Relaxed point defects in Zr5BN4 (I4/m)

Each is one defect in a periodic cell, named by the atoms that it adds and removes. Nearby atoms may have rearranged, and its site needn't be the most stable one. Unless it was free, the lattice is the bulk crystal's, which may come from another functional.

Cu in place of one Zr atom (B8CuN32Zr39), relaxed in r2SCAN:
80
Lattice="-7.3602 7.3602 0 7.3602 0 9.2579 14.7204 14.7204 18.5157" pbc="T T T"
N -1.45 4.426 2.31
Zr -5.151 8.11 2.296
N 0.755 5.141 4.633
N -2.221 6.607 4.631
Zr -2.953 8.824 4.629
Zr 1.463 2.956 4.657
N 4.434 1.458 6.947
Zr 3.696 3.672 6.949
N 2.924 5.915 6.949
B 0 7.37 6.945
N -1.453 11.787 6.946
Zr 0.741 5.16 6.955
Zr 2.201 8.136 6.971
Zr -0.693 9.598 6.979
N 6.536 2.198 9.253
B 3.683 3.679 9.256
Zr 5.948 4.38 9.255
Zr 2.968 5.879 9.255
N 5.141 6.618 9.257
Zr 0.016 7.411 9.256
N 2.228 8.039 9.259
Zr 4.397 8.823 9.255
N 0.698 12.602 9.253
Cu 1.967 10.151 9.506
Zr 8.093 5.13 11.517
Zr 5.143 6.628 11.565
B 7.356 7.36 11.572
N 4.427 8.825 11.576
Zr 6.623 9.586 11.565
Zr 3.665 11.046 11.578
N 5.895 11.803 11.571
N 2.918 13.25 11.57
Zr 2.206 15.445 11.563
N 8.803 2.922 11.652
Zr 8.819 10.317 13.846
Zr 10.305 5.899 13.883
Zr 7.362 7.369 13.89
N 9.577 8.119 13.883
N 6.607 9.583 13.888
B 3.686 11.046 13.888
Zr 5.909 11.774 13.895
N 8.113 12.502 13.875
N 5.139 13.97 13.883
Zr 4.402 16.185 13.89
N 8.798 10.287 16.08
Zr 12.498 6.631 16.207
N 11.779 8.829 16.202
Zr 10.989 11.033 16.205
N 10.273 13.249 16.203
B 7.354 14.722 16.198
Zr 9.564 15.443 16.206
Zr 6.62 16.948 16.202
N 5.895 19.163 16.201
Zr 8.092 12.481 16.252
Zr 14.701 7.397 18.513
N 13.957 9.595 18.513
B 11.088 11.063 18.516
Zr 13.241 11.776 18.51
Zr 10.257 13.238 18.515
N 12.491 13.974 18.514
N 9.57 15.473 18.513
Zr 11.749 16.172 18.511
Zr 8.826 17.677 18.511
N 8.113 19.873 18.514
N 16.179 10.293 20.815
Zr 15.457 12.515 20.814
Zr 12.498 14 20.816
B 14.723 14.728 20.826
N 11.796 16.179 20.822
Zr 14.02 16.955 20.789
Zr 11.055 18.393 20.821
N 10.286 20.631 20.825
Zr 14.719 14.728 23.139
N 16.938 15.478 23.145
N 13.968 16.943 23.137
B 11.046 18.406 23.144
Zr 13.266 19.132 23.139
Zr 17.664 13.254 23.151
Zr 19.859 13.995 25.47
N 16.177 17.654 25.458

Cu in place of one B atom (B7CuN32Zr40), relaxed in r2SCAN:
80
Lattice="-7.3602 7.3602 0 7.3602 0 9.2579 14.7204 14.7204 18.5157" pbc="T T T"
N -1.454 4.453 2.316
Zr -5.018 8.139 2.315
Zr 1.464 2.945 4.616
B 3.683 3.682 4.634
N 0.751 5.149 4.635
N -2.21 6.614 4.635
Zr -2.945 8.826 4.634
N 4.439 1.461 6.948
Zr 3.683 3.681 6.945
Zr 0.743 5.136 6.942
N 2.928 5.903 6.948
B 0.003 7.362 6.922
Zr 2.229 8.101 6.942
Zr -0.736 9.589 6.942
N -1.457 11.798 6.941
N 6.61 2.224 9.242
Zr 0.003 7.362 9.164
N 2.226 8.115 9.242
B 3.684 3.682 9.255
Zr 5.899 4.414 9.255
Zr 2.946 5.901 9.272
N 5.15 6.614 9.255
Zr 7.363 7.362 9.262
Zr 4.415 8.826 9.255
Zr 1.464 10.305 9.273
N 0.751 12.509 9.254
N 8.827 2.94 11.573
Zr 8.117 5.151 11.573
Zr 5.152 6.609 11.573
B 7.363 7.362 11.573
N 4.455 8.819 11.574
Zr 6.611 9.574 11.573
Zr 3.684 11.042 11.574
N 5.9 11.784 11.573
N 2.912 13.265 11.574
Zr 2.215 15.476 11.573
Zr 10.312 5.897 13.891
Zr 7.363 7.362 13.886
N 9.577 8.11 13.893
N 6.615 9.575 13.892
Zr 8.827 10.31 13.891
B 11.044 11.042 13.892
Zr 5.902 11.779 13.876
N 8.116 12.5 13.905
N 5.14 13.969 13.905
Zr 4.42 16.183 13.875
Zr 7.363 14.723 13.983
Zr 12.497 6.622 16.205
N 11.799 8.822 16.199
N 8.823 10.286 16.205
Zr 11.043 11.042 16.202
Zr 8.103 12.496 16.205
N 10.288 13.263 16.199
B 7.363 14.722 16.225
Zr 9.589 15.462 16.205
Zr 6.624 16.949 16.205
N 5.904 19.158 16.206
N 13.975 9.575 18.512
B 11.044 11.042 18.513
Zr 13.262 11.779 18.529
Zr 10.312 13.258 18.513
N 12.501 13.97 18.5
N 9.577 15.47 18.512
Zr 11.78 16.183 18.529
Zr 8.827 17.67 18.514
N 8.116 19.86 18.5
N 16.18 10.27 20.832
Zr 15.501 12.383 20.831
Zr 12.384 13.945 20.831
Cu 14.724 14.723 20.832
N 11.786 16.185 20.831
Zr 13.946 17.061 20.831
Zr 11.043 18.402 20.831
N 10.301 20.619 20.831
Zr 17.666 13.261 23.132
Zr 13.259 19.134 23.15
N 16.947 15.475 23.163
N 13.97 16.945 23.163
Zr 19.857 13.983 25.458
N 16.183 17.647 25.458

Cu in place of one N atom (B8CuN31Zr40), relaxed in r2SCAN:
80
Lattice="-7.3602 7.3602 0 7.3602 0 9.2579 14.7204 14.7204 18.5157" pbc="T T T"
N -1.491 4.422 2.344
Zr -5.141 8.097 2.325
Zr 1.469 2.926 4.64
B 3.676 3.678 4.624
N -2.222 6.609 4.63
Zr -2.945 8.825 4.626
N 0.75 5.144 4.677
N 4.429 1.462 6.933
Zr 3.675 3.668 6.932
Zr 0.73 5.146 6.943
N 2.928 5.898 6.943
B 0.005 7.356 6.943
Zr 2.219 8.097 6.933
N -1.491 11.782 6.913
Zr -0.726 9.596 6.953
N 6.593 2.195 9.258
Zr 5.803 4.372 9.258
Zr 2.938 5.902 9.258
N 5.106 6.621 9.258
N 2.231 8.076 9.258
Zr 4.407 8.83 9.258
Zr 1.484 10.15 9.258
Cu 0.768 12.532 9.258
N 8.834 2.898 11.602
Zr 5.153 6.62 11.559
B 7.358 7.357 11.581
N 4.429 8.818 11.578
Zr 6.623 9.579 11.586
Zr 3.665 11.05 11.564
N 5.9 11.794 11.573
N 2.965 13.271 11.607
Zr 2.212 15.435 11.562
Zr 8.099 5.116 11.732
N 8.111 12.504 13.839
Zr 10.318 5.902 13.894
Zr 7.347 7.376 13.885
N 9.586 8.111 13.883
N 6.601 9.58 13.888
Zr 8.829 10.286 13.876
B 11.036 11.038 13.891
Zr 5.889 11.764 13.881
N 5.138 13.97 13.886
Zr 7.347 14.736 13.888
Zr 4.415 16.186 13.89
Zr 8.099 12.477 16.041
Zr 12.513 6.62 16.214
N 11.789 8.818 16.195
N 8.834 10.259 16.172
Zr 11.025 11.05 16.209
N 10.325 13.271 16.166
B 7.358 14.718 16.193
Zr 9.572 15.435 16.212
Zr 6.623 16.939 16.188
N 5.9 19.154 16.201
Zr 14.662 7.517 18.516
N 13.965 9.614 18.516
B 11.042 11.047 18.516
Zr 13.258 11.765 18.516
Zr 10.447 13.334 18.516
N 12.541 13.981 18.516
Zr 14.709 14.716 18.516
N 9.589 15.515 18.516
Zr 11.787 16.188 18.516
Zr 8.828 17.662 18.516
B 11.023 18.403 18.516
N 8.112 19.861 18.516
N 16.179 10.291 20.828
Zr 15.451 12.506 20.83
Zr 12.506 14 20.845
B 14.726 14.717 20.831
N 11.789 16.182 20.841
Zr 13.994 16.956 20.821
Zr 11.036 18.389 20.841
N 10.288 20.619 20.83
Zr 17.678 13.262 23.137
N 16.946 15.472 23.149
N 13.962 16.94 23.144
Zr 13.25 19.124 23.15
Zr 19.866 14 25.444
N 16.179 17.651 25.461

Sr in place of one Zr atom (B8N32SrZr39), relaxed in r2SCAN:
80
Lattice="-7.3602 7.3602 0 7.3602 0 9.2579 14.7204 14.7204 18.5157" pbc="T T T"
N -1.458 4.434 2.318
Zr -5.134 8.089 2.316
N 0.758 5.145 4.635
N -2.213 6.61 4.63
Zr -2.95 8.823 4.628
Zr 1.467 2.957 4.654
N 4.432 1.458 6.941
Zr 3.685 3.678 6.949
Zr 0.742 5.148 6.945
N 2.934 5.902 6.943
B 0.007 7.366 6.945
Zr 2.227 8.089 6.944
Zr -0.745 9.574 6.923
N -1.458 11.794 6.942
N 6.46 2.174 9.259
Zr 5.889 4.406 9.259
Zr 2.967 5.88 9.259
N 5.146 6.602 9.259
N 2.289 7.983 9.259
Zr 4.435 8.826 9.259
Sr 1.399 10.268 9.259
N 0.716 12.638 9.259
Zr 8.094 5.155 11.564
Zr 5.147 6.632 11.574
B 7.361 7.365 11.577
N 4.437 8.826 11.577
Zr 6.633 9.588 11.576
Zr 3.696 11.048 11.58
N 5.909 11.801 11.579
N 2.928 13.261 11.578
Zr 2.216 15.451 11.571
N 8.821 2.927 11.722
Zr 10.317 5.898 13.887
Zr 7.366 7.361 13.888
N 9.583 8.114 13.884
N 6.611 9.579 13.885
Zr 8.827 10.317 13.864
B 3.692 11.045 13.893
Zr 5.906 11.776 13.89
N 8.118 12.505 13.883
N 5.147 13.97 13.889
Zr 4.41 16.183 13.89
N 8.821 10.287 16.054
Zr 12.507 6.632 16.202
N 11.797 8.826 16.199
Zr 11.056 11.048 16.196
Zr 8.094 12.515 16.211
N 10.289 13.261 16.197
B 7.361 14.726 16.199
Zr 9.577 15.451 16.205
Zr 6.633 16.948 16.2
N 5.909 19.161 16.197
Zr 14.717 7.385 18.517
N 13.972 9.597 18.517
B 11.146 11.076 18.517
Zr 13.296 11.787 18.517
Zr 10.323 13.267 18.517
N 12.51 13.972 18.517
Zr 14.706 14.703 18.517
N 9.557 15.476 18.517
Zr 11.753 16.17 18.517
Zr 8.824 17.673 18.517
B 11.042 18.39 18.517
N 8.127 19.867 18.517
N 16.187 10.288 20.817
Zr 15.462 12.508 20.83
Zr 12.505 13.99 20.834
B 14.728 14.726 20.831
N 11.792 16.178 20.835
Zr 11.045 18.398 20.827
N 10.294 20.623 20.833
Zr 13.976 16.935 20.852
Zr 17.678 13.258 23.147
Zr 14.726 14.722 23.145
N 13.971 16.94 23.149
B 11.052 18.405 23.141
Zr 13.266 19.136 23.143
N 16.944 15.474 23.15
Zr 19.865 13.99 25.458
N 16.187 17.648 25.475

Sr in place of one B atom (B7N32SrZr40), relaxed in r2SCAN:
80
Lattice="-7.3602 7.3602 0 7.3602 0 9.2579 14.7204 14.7204 18.5157" pbc="T T T"
N -1.46 4.475 2.315
Zr 1.463 2.914 4.594
B 3.673 3.669 4.63
N 0.738 5.128 4.63
N -2.208 6.614 4.626
Zr 0.014 7.341 4.636
Zr -2.86 8.847 4.681
Zr 3.664 3.684 6.943
Zr 0.736 5.12 6.938
B -0.028 7.347 6.92
N -1.468 11.789 6.949
N 4.415 1.45 6.954
N 2.899 5.909 6.961
Zr 2.218 8.105 6.955
Zr -0.771 9.579 6.958
Zr 5.881 4.41 9.248
Zr 4.501 8.847 9.208
N 6.58 2.2 9.258
Zr 2.919 5.929 9.298
N 5.153 6.614 9.263
N 2.169 8.108 9.336
Zr 1.463 10.275 9.295
B 3.673 11.029 9.259
N 0.738 12.488 9.259
N 8.737 2.798 11.573
Zr 8.123 5.133 11.574
Zr 5.212 6.562 11.573
B 7.398 7.329 11.574
Zr 2.852 8.415 11.57
N 4.763 8.884 11.574
Zr 6.69 9.556 11.574
Zr 3.785 11.133 11.573
N 5.918 11.782 11.573
N 2.907 13.273 11.573
Zr 2.228 15.459 11.573
Zr 10.305 5.884 13.891
N 9.557 8.097 13.912
N 6.654 9.573 13.914
Zr 8.82 10.32 13.915
B 11.016 11.058 13.891
Zr 5.899 11.766 13.912
N 8.085 12.501 13.916
N 5.09 13.96 13.93
Zr 4.371 16.19 13.908
Zr 7.195 14.658 14.064
Zr 12.459 6.592 16.237
N 11.775 8.811 16.193
N 8.8 10.271 16.231
Zr 11.024 11.045 16.204
Zr 8.097 12.481 16.209
N 10.26 13.269 16.186
B 7.332 14.707 16.228
Zr 9.578 15.465 16.193
Zr 6.589 16.939 16.189
N 5.892 19.149 16.198
N 14.014 9.573 18.491
Zr 13.26 11.766 18.493
Zr 10.305 13.244 18.513
N 12.451 13.96 18.475
Zr 7.375 14.701 18.512
N 9.557 15.457 18.493
Zr 11.732 16.189 18.496
Zr 8.82 17.68 18.49
B 11.016 18.418 18.514
N 8.086 19.861 18.489
N 16.212 10.262 20.831
Zr 15.437 12.256 20.831
Zr 12.394 13.938 20.832
Sr 15.372 14.954 20.835
N 11.733 16.175 20.831
Zr 13.709 17.13 20.831
Zr 11.009 18.414 20.831
N 10.181 20.766 20.831
Zr 17.639 13.29 23.106
N 16.89 15.469 23.066
N 13.94 16.92 23.146
Zr 13.242 19.13 23.157
Zr 19.819 13.952 25.425
N 16.16 17.631 25.432
Zr 21.918 14.659 27.601

Sr in place of one N atom (B8N31SrZr40), relaxed in r2SCAN:
80
Lattice="-7.3602 7.3602 0 7.3602 0 9.2579 14.7204 14.7204 18.5157" pbc="T T T"
Zr -5.147 8.104 2.344
N -1.528 4.404 2.362
B 3.653 3.67 4.616
N -2.234 6.608 4.623
Zr -2.966 8.82 4.62
Zr 1.468 2.897 4.658
N 0.724 5.123 4.699
N 4.436 1.458 6.923
Zr 3.68 3.653 6.928
Zr 0.745 5.13 6.925
N 2.928 5.886 6.935
B 0.026 7.354 6.928
Zr 2.213 8.104 6.914
Zr -0.733 9.579 6.923
N -1.528 11.764 6.896
N 6.603 2.19 9.258
Zr 5.8 4.357 9.258
Zr 2.939 5.895 9.258
N 5.045 6.635 9.258
Zr 0.048 7.346 9.258
Zr 7.035 7.67 9.258
N 2.238 8.089 9.258
Zr 4.352 8.854 9.258
Zr 1.436 10.089 9.258
Sr 1.187 13.001 9.258
B 7.36 7.301 11.53
N 2.93 13.257 11.529
Zr 2.207 15.41 11.526
N 8.819 2.892 11.605
Zr 5.118 6.602 11.581
N 4.405 8.823 11.586
Zr 6.594 9.586 11.603
Zr 3.631 11.073 11.563
N 5.913 11.793 11.573
Zr 7.999 5.04 11.855
N 8.084 12.483 13.817
Zr 10.305 5.899 13.9
Zr 7.334 7.374 13.875
N 9.577 8.092 13.86
N 6.584 9.557 13.873
Zr 8.828 10.258 13.857
B 11.013 11.03 13.9
Zr 5.86 11.74 13.853
N 5.126 13.968 13.892
Zr 7.334 14.735 13.898
Zr 4.394 16.181 13.896
Zr 7.999 12.4 15.919
Zr 12.478 6.602 16.193
N 11.765 8.823 16.188
N 8.819 10.252 16.169
Zr 10.991 11.073 16.211
N 10.29 13.257 16.245
B 7.36 14.661 16.243
Zr 9.567 15.41 16.247
Zr 6.594 16.946 16.17
N 5.913 19.154 16.201
N 13.913 9.674 18.516
B 10.972 11.118 18.516
Zr 13.329 11.743 18.516
Zr 10.893 13.432 18.516
N 12.782 14.034 18.516
N 9.588 15.439 18.516
Zr 11.841 16.222 18.516
Zr 8.832 17.667 18.516
B 11.026 18.393 18.516
N 8.135 19.852 18.516
N 16.167 10.266 20.816
Zr 15.466 12.49 20.848
B 14.747 14.714 20.846
Zr 11.04 18.374 20.846
N 10.288 20.607 20.839
Zr 12.552 14.01 20.891
N 11.796 16.178 20.851
Zr 13.988 16.939 20.85
Zr 17.665 13.259 23.131
N 16.937 15.452 23.171
N 13.945 16.917 23.159
Zr 13.22 19.1 23.179
Zr 19.912 14.01 25.399
N 16.167 17.627 25.473

As in place of one Zr atom (AsB8N32Zr39), relaxed in r2SCAN:
80
Lattice="-7.3602 7.3602 0 7.3602 0 9.2579 14.7204 14.7204 18.5157" pbc="T T T"
N -1.453 4.423 2.309
Zr -5.144 8.095 2.317
B 3.686 3.682 4.643
N 0.756 5.142 4.634
N -2.217 6.609 4.631
Zr -0.002 7.368 4.632
Zr -2.948 8.821 4.635
Zr 1.472 2.958 4.665
N 4.431 1.46 6.948
Zr 3.688 3.672 6.95
B 0.004 7.366 6.949
Zr 2.217 8.095 6.943
Zr 0.728 5.149 6.953
N 2.928 5.902 6.952
Zr -0.709 9.587 6.972
N -1.453 11.783 6.951
Zr 7.355 0.037 9.259
N 6.492 2.178 9.259
Zr 5.932 4.374 9.259
Zr 2.961 5.868 9.259
N 5.141 6.603 9.259
N 2.252 8.049 9.259
Zr 4.413 8.792 9.259
As 1.873 10.401 9.258
N 0.73 12.577 9.259
Zr 8.091 5.146 11.558
Zr 5.146 6.624 11.571
B 7.357 7.36 11.576
N 4.426 8.824 11.575
Zr 6.621 9.583 11.578
Zr 3.674 11.04 11.607
N 5.892 11.798 11.572
N 2.925 13.255 11.576
Zr 2.206 15.448 11.579
N 8.803 2.921 11.669
Zr 10.31 5.896 13.89
N 9.578 8.116 13.889
N 6.611 9.579 13.894
Zr 8.832 10.318 13.853
Zr 5.907 11.77 13.892
N 8.116 12.502 13.884
N 5.143 13.969 13.887
Zr 4.412 16.181 13.883
N 8.803 10.281 16.107
Zr 12.506 6.624 16.204
N 11.786 8.824 16.201
Zr 11.035 11.04 16.169
Zr 8.091 12.507 16.218
N 10.285 13.255 16.2
B 7.357 14.72 16.2
Zr 9.567 15.448 16.197
Zr 6.621 16.944 16.198
N 5.892 19.158 16.204
Zr 14.709 7.4 18.517
N 13.952 9.592 18.517
B 11.053 11.046 18.517
Zr 13.274 11.781 18.517
Zr 10.276 13.284 18.517
N 12.499 13.966 18.517
N 9.558 15.476 18.517
Zr 11.739 16.165 18.517
Zr 8.814 17.669 18.517
B 11.041 18.396 18.517
N 8.114 19.87 18.517
N 16.177 10.291 20.821
Zr 15.449 12.509 20.822
Zr 12.496 13.993 20.827
B 14.724 14.727 20.827
N 11.792 16.18 20.828
Zr 14.012 16.948 20.804
Zr 11.048 18.393 20.826
N 10.288 20.622 20.824
Zr 17.67 13.257 23.143
Zr 14.718 14.728 23.143
N 16.939 15.476 23.145
N 13.971 16.939 23.14
B 11.046 18.403 23.132
Zr 13.268 19.13 23.141
Zr 19.856 13.993 25.464
N 16.177 17.651 25.471

As in place of one B atom (AsB7N32Zr40), relaxed in r2SCAN:
80
Lattice="-7.3602 7.3602 0 7.3602 0 9.2579 14.7204 14.7204 18.5157" pbc="T T T"
N -1.462 4.477 2.315
Zr -4.965 8.171 2.315
Zr 1.469 2.956 4.627
N 0.746 5.15 4.631
N -2.209 6.619 4.632
Zr -2.938 8.83 4.643
N 4.436 1.46 6.946
Zr 3.683 3.682 6.945
Zr 0.746 5.138 6.932
N 2.929 5.904 6.945
B 0.003 7.362 6.891
Zr 2.227 8.104 6.932
Zr -0.739 9.587 6.933
N -1.455 11.795 6.943
Zr 0.003 7.362 9.103
N 6.613 2.22 9.245
Zr 5.895 4.42 9.246
N 2.221 8.112 9.244
Zr 4.422 8.831 9.246
B 3.683 3.682 9.257
Zr 2.959 5.898 9.261
N 5.151 6.619 9.258
Zr 7.362 7.361 9.276
Zr 1.469 10.317 9.262
N 0.745 12.51 9.258
N 8.807 2.916 11.574
Zr 8.13 5.158 11.573
Zr 5.16 6.595 11.573
B 7.364 7.362 11.574
N 4.479 8.827 11.573
Zr 6.596 9.565 11.573
Zr 3.684 11.042 11.573
N 5.922 11.807 11.574
N 2.889 13.258 11.573
Zr 2.206 15.489 11.573
Zr 10.304 5.894 13.9
Zr 7.362 7.361 13.871
N 9.575 8.105 13.889
N 6.62 9.574 13.889
Zr 8.832 10.303 13.9
B 3.684 11.042 13.889
Zr 5.899 11.767 13.887
N 8.113 12.504 13.903
N 5.145 13.972 13.903
Zr 4.409 16.187 13.886
B 3.683 18.402 13.889
Zr 7.363 14.722 14.045
Zr 12.498 6.619 16.215
N 11.797 8.82 16.201
N 8.821 10.288 16.203
Zr 11.043 11.042 16.202
Zr 8.106 12.498 16.215
N 10.29 13.264 16.201
Zr 9.587 15.465 16.215
Zr 6.621 16.947 16.214
N 5.905 19.155 16.204
B 7.364 14.722 16.256
N 13.981 9.574 18.516
B 11.044 11.042 18.515
Zr 13.259 11.767 18.518
Zr 10.304 13.254 18.504
N 12.506 13.972 18.503
N 9.575 15.465 18.516
Zr 11.769 16.188 18.518
Zr 8.832 17.663 18.504
N 8.113 19.864 18.503
N 16.188 10.247 20.831
Zr 15.531 12.33 20.831
Zr 12.332 13.915 20.831
As 14.724 14.723 20.832
N 11.81 16.164 20.832
Zr 13.914 17.114 20.831
Zr 11.043 18.403 20.831
N 10.279 20.639 20.831
Zr 17.679 13.258 23.144
N 16.942 15.473 23.161
N 13.973 16.94 23.161
Zr 13.256 19.141 23.159
Zr 19.859 13.979 25.448
N 16.181 17.648 25.46

As in place of one N atom (AsB8N31Zr40), relaxed in r2SCAN:
80
Lattice="-7.3602 7.3602 0 7.3602 0 9.2579 14.7204 14.7204 18.5157" pbc="T T T"
N -1.489 4.426 2.339
Zr -5.135 8.078 2.336
Zr 1.469 2.931 4.645
B 3.675 3.678 4.626
N -2.218 6.613 4.63
Zr -0.013 7.381 4.641
Zr -2.951 8.826 4.629
N 0.748 5.147 4.695
N 4.432 1.464 6.939
Zr 3.669 3.677 6.936
Zr 0.732 5.141 6.94
N 2.931 5.891 6.945
B 0.008 7.362 6.946
Zr 2.225 8.078 6.922
Zr -0.728 9.579 6.941
N -1.489 11.786 6.919
N 6.593 2.197 9.258
Zr 5.761 4.355 9.258
Zr 2.934 5.892 9.258
N 5.117 6.622 9.258
N 2.253 8.063 9.258
Zr 4.412 8.822 9.258
Zr 1.503 10.128 9.258
As 0.765 12.517 9.258
N 8.833 2.899 11.594
Zr 5.141 6.628 11.575
B 7.357 7.37 11.591
N 4.43 8.822 11.576
Zr 6.62 9.593 11.593
Zr 3.675 11.044 11.575
N 5.897 11.797 11.571
N 2.953 13.269 11.596
Zr 2.221 15.45 11.576
Zr 8.083 5.138 11.761
N 8.109 12.507 13.821
Zr 10.324 5.904 13.899
N 9.58 8.111 13.887
N 6.604 9.577 13.887
Zr 8.829 10.292 13.87
B 11.035 11.038 13.89
Zr 5.884 11.762 13.872
N 5.142 13.974 13.886
Zr 4.409 16.186 13.887
Zr 8.083 12.498 16.013
Zr 12.501 6.628 16.198
N 11.791 8.822 16.197
N 8.833 10.26 16.18
Zr 11.035 11.044 16.199
N 10.313 13.269 16.178
B 7.357 14.73 16.182
Zr 9.581 15.45 16.198
Zr 6.62 16.953 16.181
N 5.897 19.157 16.203
Zr 14.671 7.526 18.516
N 13.945 9.62 18.516
B 11.049 11.036 18.516
Zr 13.276 11.766 18.516
Zr 10.494 13.33 18.516
N 12.571 13.989 18.516
Zr 14.713 14.697 18.516
N 9.579 15.502 18.516
Zr 11.773 16.19 18.516
Zr 8.809 17.678 18.516
B 10.993 18.383 18.516
N 8.11 19.862 18.516
N 16.177 10.289 20.827
Zr 15.452 12.501 20.834
B 14.728 14.722 20.828
N 11.792 16.184 20.835
Zr 13.993 16.939 20.832
Zr 11.029 18.397 20.838
N 10.291 20.611 20.828
Zr 12.515 13.996 20.85
Zr 17.684 13.264 23.133
Zr 14.707 14.741 23.133
N 16.94 15.471 23.145
N 13.965 16.938 23.144
Zr 13.245 19.122 23.159
Zr 19.875 13.996 25.439
N 16.177 17.649 25.463

Si in place of one Zr atom (B8N32SiZr39), relaxed in r2SCAN:
80
Lattice="-7.3602 7.3602 0 7.3602 0 9.2579 14.7204 14.7204 18.5157" pbc="T T T"
N -1.457 4.431 2.319
Zr -5.125 8.107 2.328
Zr 1.463 2.954 4.633
B 3.683 3.676 4.632
Zr -2.944 8.814 4.633
N 0.747 5.159 4.671
N -2.202 6.613 4.666
Zr -0.001 7.353 4.695
Zr 3.695 3.666 6.949
Zr 2.235 8.107 6.933
Zr -0.732 9.595 6.93
N -1.457 11.791 6.941
N 4.444 1.449 6.955
Zr 0.746 5.116 7.007
N 2.921 5.897 6.956
B 0.01 7.369 7.224
N 6.702 2.145 9.259
Zr 5.899 4.446 9.259
Zr 2.935 5.852 9.259
N 5.133 6.608 9.259
Zr 7.351 7.344 9.259
Si 0.245 7.841 9.259
N 2.105 8.157 9.259
Zr 4.444 8.836 9.259
Zr 1.495 10.404 9.259
N 0.727 12.517 9.259
N 8.824 2.936 11.575
Zr 8.089 5.148 11.603
Zr 5.141 6.616 11.579
B 7.354 7.358 11.605
N 4.431 8.819 11.568
Zr 6.615 9.568 11.586
Zr 3.685 11.049 11.573
N 5.908 11.804 11.559
N 2.924 13.263 11.582
Zr 2.213 15.448 11.603
N 8.108 12.519 13.847
Zr 10.312 5.894 13.902
N 9.562 8.099 13.915
N 6.62 9.562 13.91
Zr 8.823 10.314 13.885
Zr 5.902 11.777 13.873
N 5.158 13.973 13.852
Zr 4.416 16.175 13.885
B 3.683 18.396 13.885
Zr 12.501 6.616 16.197
N 11.791 8.819 16.208
N 8.824 10.296 16.201
Zr 11.045 11.049 16.203
Zr 8.089 12.508 16.173
N 10.284 13.263 16.194
B 7.354 14.719 16.171
Zr 9.573 15.448 16.172
Zr 6.615 16.928 16.189
N 5.908 19.164 16.216
N 13.962 9.573 18.517
B 11.061 11.044 18.517
Zr 13.269 11.817 18.517
Zr 10.253 13.26 18.517
N 12.366 13.93 18.517
N 9.582 15.446 18.517
Zr 11.767 16.145 18.517
Zr 8.834 17.6 18.517
B 11.058 18.376 18.517
N 8.17 19.711 18.517
B 14.73 14.729 20.553
N 16.181 10.277 20.83
Zr 15.467 12.477 20.769
Zr 12.483 13.978 20.773
N 11.805 16.169 20.821
Zr 13.989 16.955 20.846
Zr 11.055 18.386 20.827
N 10.281 20.617 20.82
Zr 17.672 13.254 23.132
Zr 14.719 14.714 23.081
N 16.922 15.459 23.119
N 13.98 16.922 23.124
Zr 13.262 19.137 23.16
Zr 19.843 13.978 25.518
N 16.181 17.637 25.462

Si in place of one B atom (B7N32SiZr40), relaxed in r2SCAN:
80
Lattice="-7.3602 7.3602 0 7.3602 0 9.2579 14.7204 14.7204 18.5157" pbc="T T T"
N -1.473 4.463 2.314
Zr -5.016 8.131 2.314
Zr 1.463 2.949 4.627
B 3.68 3.68 4.631
N 0.749 5.143 4.63
N -2.217 6.611 4.63
Zr -2.943 8.825 4.64
N 4.433 1.464 6.944
Zr 3.68 3.68 6.943
Zr 0.735 5.137 6.938
N 2.928 5.897 6.944
B 0 7.36 6.907
Zr 2.223 8.095 6.938
Zr -0.735 9.584 6.938
N -1.464 11.793 6.943
Zr 0 7.36 9.145
N 6.604 2.233 9.236
Zr 5.896 4.417 9.246
N 2.233 8.117 9.236
Zr 4.417 8.825 9.246
B 3.68 3.68 9.255
Zr 2.949 5.897 9.259
N 5.143 6.611 9.256
Zr 7.36 7.36 9.267
Zr 1.463 10.309 9.259
N 0.749 12.504 9.256
N 8.828 2.943 11.572
Zr 8.105 5.155 11.572
Zr 5.155 6.615 11.572
B 7.36 7.36 11.572
N 4.463 8.833 11.572
Zr 6.615 9.566 11.572
Zr 3.68 11.04 11.572
N 5.893 11.777 11.572
N 2.897 13.247 11.572
Zr 2.206 15.465 11.572
Zr 10.303 5.896 13.898
Zr 7.36 7.36 13.877
N 9.577 8.11 13.888
N 6.611 9.577 13.888
Zr 8.825 10.303 13.898
B 11.04 11.04 13.889
Zr 5.897 11.771 13.885
N 8.117 12.487 13.909
N 5.127 13.964 13.909
Zr 4.411 16.184 13.885
Zr 7.36 14.72 14
Zr 12.497 6.625 16.207
N 11.793 8.824 16.2
N 8.824 10.288 16.202
Zr 11.04 11.04 16.201
Zr 8.095 12.497 16.207
N 10.288 13.257 16.2
B 7.36 14.72 16.238
Zr 9.584 15.455 16.207
Zr 6.625 16.944 16.207
N 5.897 19.153 16.202
N 13.971 9.577 18.514
B 11.04 11.04 18.513
Zr 13.257 11.771 18.517
Zr 10.303 13.256 18.504
N 12.487 13.964 18.494
N 9.577 15.47 18.514
Zr 11.771 16.184 18.517
Zr 8.825 17.663 18.504
N 8.117 19.848 18.494
N 16.194 10.257 20.83
Zr 15.491 12.377 20.83
Zr 12.377 13.95 20.83
Si 14.72 14.72 20.83
N 11.777 16.188 20.83
Zr 13.95 17.064 20.83
Zr 11.04 18.401 20.83
N 10.303 20.613 20.83
Zr 17.67 13.257 23.143
N 16.953 15.477 23.167
N 13.964 16.953 23.167
Zr 13.256 19.138 23.156
Zr 19.857 13.985 25.453
N 16.184 17.648 25.458
